Relaxed structures: In0.25Ga0.75As/In0.4375Al0.5625As0.5625P0.4375 on In0.25Ga0.75As(001)

Each layer is strained to the substrate's lattice, and an alloy is one quasirandom cell.

Bulk In0.4375Al0.5625As0.5625P0.4375, strained in its (001) plane (9 Al, 9 As, 7 In and 7 P atoms), relaxed in r2SCAN+rVV10:
32
Lattice="8.1459 0 0 0 8.1459 0 0 0 11.4878" pbc="T T T"
In 8.112 4.095 0.694
Al 4.105 4.157 0.738
Al 4.099 8.064 0.812
Al 8.116 8.108 0.758
P 2.032 8.019 2.039
As 2.128 4.197 2.133
P 6.107 8.126 2.146
As 6.012 4.084 2.251
In 2.098 1.975 3.502
Al 6.061 1.96 3.517
Al 2.027 6.177 3.542
Al 6.115 6.18 3.557
P 0.003 6.142 4.787
As 8.05 2.018 4.895
As 4.065 6.146 4.979
As 4.183 2.01 5.1
Al 4.105 4.114 6.417
In 8.108 4.157 6.364
In 0.005 8.075 6.425
Al 4.055 8.112 6.464
As 2.114 4.082 7.832
P 2.128 8.127 7.814
As 6.009 8.021 7.918
As 6.025 4.199 7.951
In 2.044 1.974 9.366
In 6.106 2.012 9.394
In 2.083 6.162 9.408
Al 6.078 6.139 9.451
P 8.051 6.227 10.771
P 0.008 1.909 10.877
P 4.182 6.132 10.891
As 4.066 2.02 11.012

A superlattice of the two layers (15 Al, 38 As, 17 Ga, 16 In and 10 P atoms), relaxed in r2SCAN:
96
Lattice="8.1459 0 0 0 8.1459 0 0 0 34.5193" pbc="T T T"
Ga 8.094 4.129 0.62
Ga 4.126 4.094 0.663
Ga 4.138 8.128 0.74
In 8.093 8.101 0.669
As 2.025 4.083 1.942
As 2.12 -0.001 2.069
As 6.119 4.094 2.152
As 6.041 8.14 2.278
In 2.036 2.074 3.597
Ga 6.104 2.066 3.625
In 2.047 6.08 3.609
Ga 6.097 6.09 3.621
As 8.058 2.044 5.119
As 4.156 2.053 5.121
As 4.174 6.094 5.11
As 8.044 6.105 5.093
Ga 4.118 4.086 6.495
Ga 8.093 4.091 6.5
Ga 4.12 8.133 6.496
Ga 8.096 8.131 6.499
As 2.045 4.158 7.807
As 2.037 8.058 7.834
As 6.093 4.073 7.936
As 6.107 0.002 7.962
In 2.054 2.052 9.336
Ga 6.094 2.057 9.339
Ga 2.054 6.087 9.315
Ga 6.098 6.091 9.332
As 8.138 6.019 10.693
As 4.18 2.045 10.849
As 8.041 2.132 10.78
As 4.089 6.099 10.762
Ga 4.117 4.091 12.226
Ga 8.09 4.094 12.221
Ga 4.127 8.127 12.185
In 8.093 8.127 12.223
As 2.029 4.072 13.533
As 2.152 0.002 13.572
As 6.102 4.087 13.729
As 5.993 8.135 13.762
Ga 6.07 6.119 15.149
In 2.074 2.037 15.157
Ga 6.063 2.027 15.159
In 2.068 6.109 15.151
As 8.046 1.915 16.598
As 8.036 6.221 16.584
As 4.166 2.037 16.726
As 4.178 6.104 16.689
Al 4.13 4.091 18.068
In 8.077 4.075 18.051
Al 4.111 8.12 18.101
Al 8.09 8.13 18.112
P 2.04 8.052 19.345
As 2.131 4.171 19.441
P 6.086 8.139 19.492
As 5.997 4.074 19.623
Al 2.037 6.177 20.834
In 2.099 1.979 20.855
Al 6.055 1.958 20.88
Al 6.102 6.184 20.897
P 0.013 6.145 22.098
As 8.051 2.017 22.243
As 4.053 6.147 22.312
As 4.179 2.009 22.456
In 8.109 4.166 23.696
Al 4.101 4.119 23.759
In 0.009 8.066 23.758
Al 4.051 8.107 23.805
As 2.113 4.084 25.175
P 2.127 8.124 25.152
As 6.024 4.201 25.29
As 6.01 8.016 25.253
In 2.049 1.969 26.706
In 6.105 2.008 26.735
In 2.087 6.164 26.748
Al 6.077 6.141 26.793
P 8.055 6.229 28.104
P 0.013 1.905 28.215
P 4.181 6.141 28.237
As 4.065 2.009 28.363
In 8.124 4.097 29.512
Al 4.1 4.16 29.557
Al 8.124 8.102 29.582
Al 4.1 8.057 29.673
P 2.016 8.004 30.901
As 6.015 4.087 31.045
As 2.133 4.207 30.964
P 6.136 8.118 30.986
In 2.081 1.984 32.33
Al 6.089 1.981 32.316
Al 2.01 6.159 32.414
Al 6.145 6.153 32.38
As 8.043 2.119 33.741
P 8.128 6.037 33.695
As 4.104 6.151 33.787
As 4.2 2.001 33.861
